Relaxed structures from a DFT study of interstitial H at the coincidence interface of B20 CoSi(001) with Ti(0001)

They can include metastable forms and reference structures, such as a clean host or a free molecule. Learned potentials proposed many of the starting structures, and made any amorphous part.

A periodic cell (Co72HSi72Ti60), relaxed in r2SCAN with the first 39 atoms held:
205
Lattice="8.7644 0 0 -4.3822 13.1466 0 -0.5568 0.8516 22.4265" pbc="T T T"
Ti 0.111 4.222 18.52
Ti 4.551 6.603 18.522
Ti 4.428 11.947 18.452
Ti 4.497 1.356 18.684
Ti 0.084 9.249 18.672
Ti 2.911 4.484 18.986
Ti -1.334 6.698 18.956
Ti -2.708 9.281 19.018
Ti 7.466 1.507 19.138
Ti 1.796 1.921 19.108
Ti 3.014 9.566 19.143
Ti 6.134 4.07 19.152
Ti 1.827 7.018 19.178
Ti 1.752 12.111 19.162
Ti -1.797 12.254 19.228
Si -0.18 3.221 20.836
Si 4.22 3.202 20.804
Co 0.727 5.451 20.755
Co 5.112 5.558 20.763
Si 4.209 7.787 20.784
Co 0.681 0.978 20.904
Co 5.21 1.097 20.881
Si -0.12 7.792 20.871
Co 0.829 9.996 20.851
Co 5.079 10.062 20.914
Si 4.046 12.08 20.899
Si -0.081 12.095 21.037
Si 2.914 1.052 21.503
Si -1.48 5.448 21.462
Si 2.891 5.506 21.492
Si -1.456 9.915 21.501
Co 2.01 3.299 21.65
Co -2.36 7.752 21.628
Co 6.377 3.297 21.727
Co 2.012 7.764 21.725
Si 7.277 1.048 21.767
Si 2.903 9.891 21.763
Co -2.349 12.098 21.817
Co 1.991 12.1 21.922
Co 0.376 5.915 0.529
Co 4.764 5.943 0.515
Co 0.413 1.538 0.605
Co 4.749 1.515 0.56
Si 1.257 3.777 0.567
Si 5.624 3.787 0.574
Si 1.246 8.167 0.649
Si 5.657 8.183 0.617
Co 0.37 10.274 0.668
Co 4.773 10.344 0.683
Si -3.116 12.533 0.714
Si 1.23 12.551 0.732
Si 2.626 1.585 1.422
Co 3.5 3.723 1.446
Si -1.766 5.957 1.355
Si 2.627 5.951 1.397
Si 6.998 1.593 1.456
Co -0.88 3.721 1.462
Co -0.891 8.101 1.494
Co 3.508 8.103 1.518
Si -1.756 10.34 1.489
Si 2.63 10.345 1.548
Co -0.888 12.502 1.556
Co 3.499 12.504 1.586
Co 1.304 4.636 2.737
Co 5.681 4.644 2.729
Co 1.306 0.285 2.826
Co 5.681 0.284 2.828
Si 0.429 2.414 2.827
Si 4.803 2.414 2.82
Si 0.427 6.771 2.788
Si 4.823 6.776 2.797
Co 1.298 9.014 2.804
Co 5.682 9.021 2.796
Si 0.427 11.178 2.88
Si 4.823 11.183 2.891
Si -0.946 4.592 3.6
Si 3.446 4.589 3.605
Si -0.937 8.977 3.643
Si 3.439 0.227 3.684
Si 7.821 0.228 3.699
Co 2.578 2.455 3.694
Co 6.95 2.457 3.699
Co -1.813 6.827 3.658
Co 2.571 6.825 3.662
Si 3.454 8.976 3.662
Co -1.807 11.23 3.731
Co 2.571 11.23 3.745
Co 0.377 5.904 4.926
Co 4.769 5.907 4.938
Co 0.379 1.543 4.998
Co 4.765 1.542 4.997
Si 1.247 3.766 4.996
Si 5.628 3.77 5.008
Si 1.258 8.156 4.996
Si 5.641 8.158 5.013
Co 0.376 10.308 4.999
Co 4.768 10.31 5.009
Si -3.128 12.55 5.079
Si 1.252 12.551 5.074
Si 2.63 5.947 5.783
Si -1.767 5.955 5.791
Si 2.619 1.585 5.868
Si 6.997 1.586 5.875
Co -0.893 3.711 5.869
Co 3.497 3.712 5.871
Co -0.894 8.12 5.85
Co 3.499 8.111 5.861
Si -1.762 10.368 5.868
Si 2.638 10.361 5.865
Co -0.89 12.507 5.937
Co 3.493 12.499 5.949
Co 1.305 4.635 7.114
Co 5.682 4.639 7.142
Si 0.434 6.788 7.12
Co 1.319 9.036 7.126
Si 4.815 6.791 7.184
Co -3.081 9.036 7.161
Co -3.074 13.419 7.226
Co 1.317 13.417 7.23
Si 0.423 2.404 7.258
Si 4.817 2.409 7.272
Si 0.438 11.189 7.254
Si 4.814 11.185 7.31
Si -0.967 4.592 7.974
Si 3.453 4.6 8.001
Co 2.587 6.796 7.969
Co -1.814 6.867 7.991
Si -0.942 8.983 7.988
Si 3.472 8.966 8.024
Co 2.593 2.458 8.101
Co -1.815 11.226 8.132
Co 2.583 11.185 8.132
Si 3.447 13.348 8.117
Si -0.936 13.357 8.107
Co 6.945 2.476 8.151
Co 0.344 5.913 9.196
Co 4.77 5.91 9.309
Si 1.282 8.124 9.278
Co 0.382 10.234 9.334
Co 0.371 1.544 9.432
Si 1.243 3.811 9.404
Co 4.765 1.517 9.451
Si 5.678 8.11 9.521
Co 4.778 10.243 9.458
Si 5.637 3.771 9.62
Si 1.261 12.461 9.558
Si -3.104 12.524 9.671
Si -1.745 5.986 10.089
Co 3.449 7.954 10.145
Co 3.426 3.881 10.247
Si 2.419 5.941 10.172
Co -0.781 8.034 10.202
Si -1.742 10.186 10.219
Si 2.605 1.59 10.266
Si 6.972 1.599 10.315
Co -0.857 3.773 10.286
Si 2.556 10.182 10.306
Co 3.466 12.383 10.329
Co -0.88 12.483 10.342
Ti 5.461 5.348 11.931
Ti 0.107 5.668 11.932
Ti 1.411 8.265 11.87
Ti 0.027 0.544 12.039
Ti 4.513 2.708 12.027
Ti 1.393 3.103 11.974
Ti 0.181 10.796 11.964
Ti 4.439 8.426 12.098
Ti -3.042 11.188 12.131
Ti 1.29 13.369 12.075
Ti -1.417 8.539 12.406
Ti 7.35 3.213 12.489
Ti -1.433 13.576 12.523
Ti 2.945 5.871 12.592
Ti 3.01 11.169 12.614
H 1.492 4.69 13.112
Ti -1.511 6.353 14.177
Ti 7.261 1.118 14.314
Ti 2.972 3.724 14.292
Ti 1.147 6.888 14.332
Ti 2.875 9.01 14.294
Ti -3.166 9.498 14.34
Ti 1.231 1.584 14.353
Ti 5.588 4.152 14.374
Ti -1.42 11.632 14.386
Ti 1.191 12.062 14.439
Ti 0.25 4.246 14.608
Ti 4.648 6.856 14.593
Ti 4.608 1.539 14.706
Ti 0.228 9.491 14.654
Ti -4.12 12.146 14.7
Ti 2.833 5.706 16.382
Ti -1.581 8.262 16.442
Ti 7.21 3.02 16.491
Ti 2.775 10.915 16.477
Ti -1.576 13.552 16.577
Ti 1.864 3.112 16.696
Ti 6.266 5.628 16.682
Ti 0.196 6.178 16.731
Ti 1.843 8.35 16.747
Ti 0.183 0.925 16.794
Ti 4.504 3.5 16.847
Ti 4.487 8.755 16.785
Ti -2.53 10.911 16.78
Ti 1.897 13.568 16.788
Ti 0.106 11.412 16.902

A periodic cell (Co72HSi72Ti60), relaxed in r2SCAN with the first 39 atoms held:
205
Lattice="8.7644 0 0 -4.3822 13.1466 0 -0.5568 0.8516 22.4265" pbc="T T T"
Ti 0.111 4.222 18.52
Ti 4.551 6.603 18.522
Ti 4.428 11.947 18.452
Ti 4.497 1.356 18.684
Ti 0.084 9.249 18.672
Ti 2.911 4.484 18.986
Ti -1.334 6.698 18.956
Ti -2.708 9.281 19.018
Ti 7.466 1.507 19.138
Ti 1.796 1.921 19.108
Ti 3.014 9.566 19.143
Ti 6.134 4.07 19.152
Ti 1.827 7.018 19.178
Ti 1.752 12.111 19.162
Ti -1.797 12.254 19.228
Si -0.18 3.221 20.836
Si 4.22 3.202 20.804
Co 0.727 5.451 20.755
Co 5.112 5.558 20.763
Si 4.209 7.787 20.784
Co 0.681 0.978 20.904
Co 5.21 1.097 20.881
Si -0.12 7.792 20.871
Co 0.829 9.996 20.851
Co 5.079 10.062 20.914
Si 4.046 12.08 20.899
Si -0.081 12.095 21.037
Si 2.914 1.052 21.503
Si -1.48 5.448 21.462
Si 2.891 5.506 21.492
Si -1.456 9.915 21.501
Co 2.01 3.299 21.65
Co -2.36 7.752 21.628
Co 6.377 3.297 21.727
Co 2.012 7.764 21.725
Si 7.277 1.048 21.767
Si 2.903 9.891 21.763
Co -2.349 12.098 21.817
Co 1.991 12.1 21.922
Co 0.374 5.916 0.529
Co 4.762 5.944 0.515
Co 0.41 1.54 0.605
Co 4.747 1.516 0.56
Si 1.255 3.778 0.567
Si 5.622 3.788 0.574
Si 1.244 8.168 0.649
Si 5.655 8.183 0.617
Co 0.368 10.275 0.668
Co 4.77 10.345 0.683
Si -3.118 12.534 0.714
Si 1.228 12.552 0.732
Si 2.623 1.587 1.423
Co 3.497 3.725 1.446
Si -1.769 5.958 1.356
Si 2.624 5.953 1.397
Si 6.995 1.595 1.456
Co -0.883 3.723 1.463
Co -0.894 8.103 1.494
Co 3.505 8.104 1.518
Si -1.759 10.342 1.49
Si 2.626 10.346 1.548
Co -0.891 12.505 1.556
Co 3.496 12.507 1.586
Co 1.299 4.639 2.738
Co 5.676 4.646 2.73
Co 1.301 0.289 2.826
Co 5.675 0.288 2.828
Si 0.424 2.418 2.828
Si 4.798 2.417 2.821
Si 0.422 6.773 2.789
Si 4.818 6.778 2.798
Co 1.292 9.017 2.803
Co 5.677 9.024 2.795
Si 0.422 11.182 2.879
Si 4.818 11.186 2.891
Si -0.951 4.595 3.601
Si 3.441 4.592 3.607
Si -0.943 8.98 3.642
Si 3.433 0.231 3.684
Si 7.815 0.233 3.699
Co 2.572 2.46 3.695
Co 6.944 2.462 3.7
Co -1.819 6.83 3.659
Co 2.566 6.828 3.663
Si 3.448 8.979 3.661
Co -1.813 11.235 3.731
Co 2.565 11.235 3.744
Co 0.369 5.908 4.927
Co 4.762 5.91 4.94
Co 0.371 1.548 5
Co 4.757 1.548 4.999
Si 1.24 3.771 4.999
Si 5.621 3.775 5.011
Si 1.25 8.159 4.995
Si 5.633 8.161 5.012
Co 0.367 10.313 4.997
Co 4.76 10.315 5.008
Si -3.135 12.555 5.078
Si 1.244 12.557 5.074
Si -1.776 5.959 5.794
Si 2.621 5.951 5.784
Co -0.902 8.125 5.848
Si 2.61 1.592 5.872
Si 6.988 1.592 5.877
Co -0.902 3.717 5.872
Co 3.49 3.717 5.876
Co 3.492 8.115 5.859
Si -1.77 10.374 5.866
Si 2.629 10.368 5.862
Co -0.899 12.515 5.937
Co 3.484 12.506 5.948
Co 1.297 4.64 7.118
Co 5.67 4.646 7.149
Si 0.423 6.792 7.119
Co 1.306 9.043 7.12
Co 1.297 0.28 7.225
Co 5.687 0.278 7.23
Si 4.803 6.794 7.19
Co -3.092 9.041 7.158
Si 0.414 2.412 7.261
Si 4.805 2.416 7.278
Si 0.428 11.198 7.251
Si 4.805 11.192 7.307
Si -0.977 4.599 7.978
Si 3.443 4.606 8.009
Co 2.577 6.803 7.966
Co -1.824 6.871 7.992
Si -0.954 8.991 7.983
Si 3.459 8.981 8.013
Co 2.579 2.466 8.11
Co -1.826 11.234 8.13
Co 2.573 11.196 8.129
Si -0.949 13.364 8.11
Si 3.435 13.356 8.115
Co 6.933 2.483 8.153
Co 0.331 5.922 9.198
Co 4.754 5.92 9.334
Si 1.263 8.134 9.268
Co 0.368 10.244 9.328
Co 0.356 1.547 9.435
Si 1.229 3.817 9.418
Co 4.749 1.522 9.455
Si 5.666 8.123 9.497
Co 4.771 10.254 9.454
Si 5.624 3.776 9.624
Si 1.248 12.466 9.561
Si -3.117 12.527 9.67
Si -1.753 6.002 10.101
Co 3.426 7.982 10.121
Si 2.409 5.958 10.162
Co -0.793 8.047 10.201
Si -1.75 10.193 10.22
Si 2.586 1.598 10.278
Si 6.957 1.605 10.316
Co -0.871 3.781 10.289
Co 3.411 3.885 10.257
Si 2.542 10.185 10.298
Co 3.455 12.387 10.332
Co -0.895 12.49 10.348
Ti 0.125 5.643 11.938
Ti 1.427 8.245 11.859
Ti 0.041 0.565 12.021
Ti 4.515 2.705 12.031
Ti 1.396 3.124 12.011
Ti 5.498 5.307 11.953
Ti 0.188 10.793 11.957
Ti 4.519 8.301 12.059
Ti -3.045 11.189 12.123
Ti 1.274 13.379 12.079
Ti -1.388 8.534 12.411
Ti 7.359 3.201 12.494
Ti -1.436 13.58 12.533
Ti 2.967 5.871 12.572
Ti 2.975 11.215 12.596
H 4.313 9.925 13.037
Ti -1.508 6.351 14.177
Ti 7.261 1.111 14.306
Ti 2.96 3.74 14.282
Ti 1.161 6.854 14.314
Ti 2.888 8.988 14.26
Ti 1.23 1.593 14.361
Ti 5.59 4.144 14.381
Ti -3.124 9.491 14.362
Ti -1.411 11.621 14.382
Ti 1.187 12.067 14.444
Ti 0.259 4.245 14.587
Ti 4.659 6.843 14.596
Ti 4.604 1.544 14.711
Ti 0.251 9.478 14.66
Ti -4.1 12.173 14.713
Ti 2.842 5.702 16.376
Ti 7.218 3.022 16.482
Ti -1.565 8.256 16.454
Ti 2.782 10.903 16.464
Ti -1.581 13.549 16.571
Ti 1.866 3.115 16.697
Ti 6.273 5.625 16.686
Ti 0.206 6.171 16.73
Ti 1.856 8.341 16.737
Ti 0.185 0.93 16.802
Ti 4.509 3.501 16.849
Ti 4.496 8.747 16.781
Ti -2.527 10.907 16.78
Ti 1.901 13.564 16.788
Ti 0.112 11.409 16.903

A periodic cell (Co72HSi72Ti60), relaxed in r2SCAN with the first 39 atoms held:
205
Lattice="8.7644 0 0 -4.3822 13.1466 0 -0.5568 0.8516 22.4265" pbc="T T T"
Ti 0.111 4.222 18.52
Ti 4.551 6.603 18.522
Ti 4.428 11.947 18.452
Ti 4.497 1.356 18.684
Ti 0.084 9.249 18.672
Ti 2.911 4.484 18.986
Ti -1.334 6.698 18.956
Ti -2.708 9.281 19.018
Ti 7.466 1.507 19.138
Ti 1.796 1.921 19.108
Ti 3.014 9.566 19.143
Ti 6.134 4.07 19.152
Ti 1.827 7.018 19.178
Ti 1.752 12.111 19.162
Ti -1.797 12.254 19.228
Si -0.18 3.221 20.836
Si 4.22 3.202 20.804
Co 0.727 5.451 20.755
Co 5.112 5.558 20.763
Si 4.209 7.787 20.784
Co 0.681 0.978 20.904
Co 5.21 1.097 20.881
Si -0.12 7.792 20.871
Co 0.829 9.996 20.851
Co 5.079 10.062 20.914
Si 4.046 12.08 20.899
Si -0.081 12.095 21.037
Si 2.914 1.052 21.503
Si -1.48 5.448 21.462
Si 2.891 5.506 21.492
Si -1.456 9.915 21.501
Co 2.01 3.299 21.65
Co -2.36 7.752 21.628
Co 6.377 3.297 21.727
Co 2.012 7.764 21.725
Si 7.277 1.048 21.767
Si 2.903 9.891 21.763
Co -2.349 12.098 21.817
Co 1.991 12.1 21.922
Co 0.374 5.914 0.528
Co 4.762 5.943 0.514
Co 0.411 1.537 0.604
Co 4.747 1.514 0.559
Si 1.255 3.776 0.565
Si 5.622 3.786 0.571
Si 1.244 8.167 0.647
Si 5.655 8.182 0.616
Co 0.368 10.274 0.667
Co 4.771 10.343 0.682
Si -3.118 12.531 0.713
Si 1.228 12.55 0.731
Si 2.624 1.583 1.42
Co 3.497 3.722 1.443
Si -1.769 5.956 1.353
Si 2.625 5.95 1.395
Si 6.995 1.591 1.454
Co -0.883 3.72 1.459
Co -0.893 8.101 1.492
Co 3.505 8.102 1.516
Si -1.759 10.339 1.489
Si 2.627 10.344 1.547
Co -0.891 12.501 1.555
Co 3.497 12.503 1.585
Co 1.3 4.634 2.733
Co 5.676 4.642 2.725
Co 1.302 0.282 2.825
Co 5.676 0.282 2.827
Si 0.424 2.412 2.823
Si 4.799 2.411 2.817
Si 0.423 6.77 2.784
Si 4.819 6.775 2.794
Co 1.293 9.014 2.802
Co 5.678 9.02 2.794
Si 0.423 11.177 2.879
Si 4.818 11.182 2.89
Si -0.951 4.59 3.594
Si 3.442 4.586 3.601
Si -0.942 8.977 3.64
Si 3.434 0.223 3.683
Si 7.815 0.225 3.697
Co 2.574 2.451 3.69
Co 6.945 2.454 3.694
Co -1.819 6.826 3.654
Co 2.567 6.824 3.658
Si 3.449 8.975 3.66
Co -1.811 11.228 3.73
Co 2.566 11.228 3.744
Co 0.372 5.902 4.918
Co 4.762 5.905 4.934
Co 0.373 1.538 4.993
Co 4.759 1.539 4.995
Si 1.242 3.762 4.986
Si 5.621 3.767 5.003
Si 1.252 8.155 4.992
Si 5.634 8.156 5.011
Co 0.369 10.306 4.998
Co 4.76 10.308 5.008
Si -3.134 12.545 5.076
Si 1.245 12.548 5.074
Si 2.624 5.944 5.777
Si -1.775 5.951 5.781
Co -0.9 8.123 5.843
Si 2.612 1.579 5.864
Si 6.988 1.58 5.87
Co -0.9 3.705 5.854
Co 3.491 3.706 5.866
Co 3.49 8.108 5.859
Si -1.769 10.366 5.867
Si 2.63 10.359 5.865
Co -0.897 12.503 5.937
Co 3.486 12.495 5.947
Co 1.3 4.628 7.101
Co 5.671 4.636 7.137
Si 0.43 6.787 7.103
Co 1.31 9.034 7.124
Si 0.415 2.395 7.243
Si 4.8 6.787 7.183
Co -3.092 9.034 7.158
Co -3.081 13.412 7.223
Co 1.306 13.413 7.231
Si 4.807 2.405 7.272
Si 0.429 11.186 7.259
Si 4.806 11.18 7.311
Si -0.967 4.578 7.947
Si 3.444 4.593 7.994
Co 2.575 6.788 7.967
Co -1.823 6.871 7.96
Si -0.952 8.983 7.989
Si 3.46 8.964 8.021
Co 2.585 2.449 8.096
Co 6.934 2.472 8.142
Co -1.823 11.22 8.136
Co 2.574 11.185 8.136
Si 3.436 13.345 8.111
Si -0.945 13.354 8.11
Co 0.34 5.902 9.17
Co 4.745 5.903 9.319
Si 1.265 8.117 9.275
Co 0.371 10.229 9.343
Co 0.356 1.541 9.419
Si 1.227 3.795 9.377
Co 4.748 1.518 9.458
Si 5.667 8.098 9.531
Co 4.767 10.234 9.46
Si 5.62 3.764 9.622
Si 1.25 12.462 9.566
Si -3.114 12.519 9.658
Si -1.76 5.95 9.987
Co 3.425 7.949 10.134
Co 3.405 3.866 10.242
Si 2.388 5.929 10.172
Co -0.797 8.012 10.199
Si -1.751 10.173 10.233
Si 2.577 1.6 10.282
Si 6.958 1.606 10.306
Co -0.868 3.773 10.271
Si 2.551 10.184 10.306
Co 3.461 12.39 10.331
Co -0.894 12.487 10.346
Ti 5.586 5.397 11.95
Ti 0.013 5.744 11.896
Ti 1.42 8.285 11.867
Ti 0.062 0.607 11.99
Ti 4.52 2.744 12.036
Ti 1.415 3.228 11.983
Ti 0.171 10.819 11.967
Ti 4.399 8.467 12.087
Ti -3.032 11.218 12.136
Ti 1.311 13.384 12.086
H -1.636 6.556 12.441
Ti -1.424 8.53 12.429
Ti 7.375 3.187 12.5
Ti -1.399 13.57 12.528
Ti 3 5.878 12.568
Ti 3.019 11.189 12.609
Ti 7.277 1.111 14.319
Ti 1.252 1.593 14.333
Ti 2.973 3.743 14.29
Ti -1.484 6.335 14.259
Ti 1.174 6.843 14.305
Ti 2.875 9.002 14.292
Ti -3.172 9.511 14.345
Ti 5.587 4.15 14.375
Ti -1.41 11.624 14.393
Ti 1.194 12.059 14.44
Ti 0.283 4.235 14.583
Ti 4.667 6.865 14.614
Ti 0.237 9.473 14.65
Ti 4.618 1.546 14.697
Ti -4.108 12.156 14.696
Ti 2.846 5.701 16.378
Ti 7.223 3.031 16.471
Ti -1.58 8.266 16.456
Ti 2.779 10.915 16.471
Ti -1.568 13.556 16.569
Ti 1.87 3.111 16.695
Ti 6.26 5.62 16.714
Ti 0.208 6.172 16.732
Ti 1.85 8.344 16.742
Ti 0.191 0.93 16.788
Ti 4.489 8.759 16.791
Ti -2.528 10.917 16.784
Ti 1.903 13.571 16.79
Ti 4.512 3.497 16.852
Ti 0.112 11.41 16.904

A periodic cell (Co72HSi72Ti60), relaxed in r2SCAN with the first 39 atoms held:
205
Lattice="8.7644 0 0 -4.3822 13.1466 0 -0.5568 0.8516 22.4265" pbc="T T T"
Ti 0.111 4.222 18.52
Ti 4.551 6.603 18.522
Ti 4.428 11.947 18.452
Ti 4.497 1.356 18.684
Ti 0.084 9.249 18.672
Ti 2.911 4.484 18.986
Ti -1.334 6.698 18.956
Ti -2.708 9.281 19.018
Ti 7.466 1.507 19.138
Ti 1.796 1.921 19.108
Ti 3.014 9.566 19.143
Ti 6.134 4.07 19.152
Ti 1.827 7.018 19.178
Ti 1.752 12.111 19.162
Ti -1.797 12.254 19.228
Si -0.18 3.221 20.836
Si 4.22 3.202 20.804
Co 0.727 5.451 20.755
Co 5.112 5.558 20.763
Si 4.209 7.787 20.784
Co 0.681 0.978 20.904
Co 5.21 1.097 20.881
Si -0.12 7.792 20.871
Co 0.829 9.996 20.851
Co 5.079 10.062 20.914
Si 4.046 12.08 20.899
Si -0.081 12.095 21.037
Si 2.914 1.052 21.503
Si -1.48 5.448 21.462
Si 2.891 5.506 21.492
Si -1.456 9.915 21.501
Co 2.01 3.299 21.65
Co -2.36 7.752 21.628
Co 6.377 3.297 21.727
Co 2.012 7.764 21.725
Si 7.277 1.048 21.767
Si 2.903 9.891 21.763
Co -2.349 12.098 21.817
Co 1.991 12.1 21.922
Co 0.379 5.915 0.528
Co 4.767 5.943 0.514
Co 0.416 1.538 0.603
Co 4.752 1.515 0.559
Si 1.26 3.777 0.566
Si 5.627 3.787 0.573
Si 1.249 8.167 0.649
Si 5.66 8.183 0.616
Co 0.373 10.273 0.668
Co 4.776 10.344 0.682
Si -3.113 12.533 0.713
Si 1.233 12.551 0.732
Si 2.63 1.585 1.42
Co 3.503 3.723 1.444
Si -1.762 5.958 1.354
Si 2.631 5.952 1.396
Si 7.002 1.593 1.454
Co -0.876 3.722 1.461
Co -0.887 8.102 1.493
Co 3.512 8.103 1.517
Si -1.753 10.34 1.488
Si 2.634 10.345 1.547
Co -0.884 12.501 1.555
Co 3.503 12.504 1.585
Co 1.31 4.637 2.736
Co 5.687 4.644 2.727
Co 1.313 0.285 2.825
Co 5.688 0.284 2.827
Si 0.435 2.415 2.823
Si 4.81 2.415 2.817
Si 0.433 6.772 2.787
Si 4.829 6.777 2.795
Co 1.303 9.014 2.803
Co 5.688 9.021 2.795
Si 0.433 11.178 2.878
Si 4.829 11.183 2.889
Si -0.938 4.594 3.598
Si 3.453 4.59 3.603
Si -0.931 8.978 3.642
Si 3.447 0.227 3.681
Si 7.828 0.228 3.698
Co 2.585 2.455 3.69
Co 6.958 2.458 3.695
Co -1.807 6.828 3.657
Co 2.578 6.826 3.66
Si 3.461 8.977 3.661
Co -1.8 11.23 3.729
Co 2.578 11.23 3.743
Co 0.385 5.906 4.924
Co 4.779 5.909 4.936
Co 0.39 1.543 4.994
Co 4.777 1.542 4.992
Si 1.256 3.767 4.991
Si 5.638 3.772 5.004
Si 1.266 8.156 4.995
Si 5.649 8.159 5.012
Co 0.384 10.307 4.997
Co 4.777 10.311 5.008
Si -3.119 12.55 5.076
Si 1.262 12.55 5.071
Si 2.64 5.949 5.78
Si -1.758 5.957 5.79
Co -0.886 8.121 5.85
Si 2.63 1.584 5.861
Si 7.009 1.586 5.87
Co -0.883 3.712 5.866
Co 3.508 3.713 5.865
Co 3.508 8.111 5.86
Si -1.753 10.368 5.867
Si 2.649 10.361 5.864
Co -0.879 12.506 5.932
Co 3.505 12.499 5.947
Co 1.315 4.638 7.107
Co 5.694 4.641 7.139
Si 0.444 6.791 7.118
Co 1.33 9.036 7.125
Si 4.826 6.793 7.184
Co -3.07 9.037 7.161
Co -3.061 13.418 7.222
Co 1.334 13.415 7.224
Si 0.434 2.4 7.25
Si 4.835 2.411 7.26
Si 0.451 11.188 7.25
Si 4.827 11.186 7.31
Si -0.957 4.597 7.971
Si 3.468 4.603 7.994
Co 2.597 6.795 7.97
Co -1.805 6.868 7.991
Si -0.932 8.985 7.988
Si 3.483 8.964 8.025
Co 2.612 2.456 8.084
Co 6.962 2.477 8.145
Co -1.804 11.23 8.133
Co 2.598 11.181 8.128
Si 3.465 13.348 8.119
Si -0.92 13.355 8.095
Co 0.359 5.917 9.191
Co 4.784 5.909 9.309
Si 1.296 8.126 9.279
Co 0.395 10.235 9.331
Co 0.398 1.55 9.435
Co 4.794 1.512 9.429
Si 1.254 3.813 9.356
Si 5.69 8.107 9.53
Co 4.79 10.241 9.455
Si 1.281 12.458 9.543
Si 5.657 3.773 9.618
Si -3.086 12.54 9.694
Si -1.723 5.988 10.094
Co 3.458 7.946 10.148
Si 2.658 1.599 10.237
Co 3.443 3.883 10.243
Si 2.42 5.933 10.179
Co -0.767 8.038 10.2
Si -1.732 10.186 10.214
Si 6.988 1.604 10.309
Co -0.833 3.774 10.278
Si 2.572 10.184 10.316
Co 3.474 12.381 10.325
Co -0.856 12.477 10.336
Ti 1.448 3.205 11.899
Ti 5.47 5.349 11.924
Ti 1.413 8.256 11.874
Ti 4.534 2.711 12.023
Ti 0.105 5.67 11.971
Ti 0.18 10.787 11.96
Ti -0.078 0.501 12.084
Ti 4.427 8.421 12.109
Ti -3.063 11.178 12.114
Ti 1.283 13.364 12.06
Ti -1.424 8.536 12.398
Ti 7.36 3.208 12.491
Ti -1.451 13.547 12.498
H 1.422 1.476 12.579
Ti 2.937 5.858 12.602
Ti 3.001 11.145 12.643
Ti -1.524 6.357 14.176
Ti 7.222 1.104 14.331
Ti 2.95 3.734 14.29
Ti 1.141 6.863 14.326
Ti 2.87 8.994 14.307
Ti -3.171 9.492 14.337
Ti 1.179 1.609 14.398
Ti 5.576 4.153 14.362
Ti -1.424 11.623 14.379
Ti 1.174 12.057 14.433
Ti 0.253 4.264 14.577
Ti 4.64 6.85 14.605
Ti 4.585 1.539 14.692
Ti 0.226 9.483 14.651
Ti -4.12 12.143 14.724
Ti 2.832 5.705 16.379
Ti -1.583 8.259 16.446
Ti 7.218 3.02 16.473
Ti 2.764 10.916 16.478
Ti -1.595 13.554 16.568
Ti 1.854 3.112 16.696
Ti 6.268 5.624 16.683
Ti 0.196 6.174 16.734
Ti 0.173 0.919 16.822
Ti 4.505 3.501 16.841
Ti 1.841 8.346 16.751
Ti 4.485 8.756 16.789
Ti -2.533 10.908 16.78
Ti 1.881 13.568 16.792
Ti 0.097 11.411 16.9
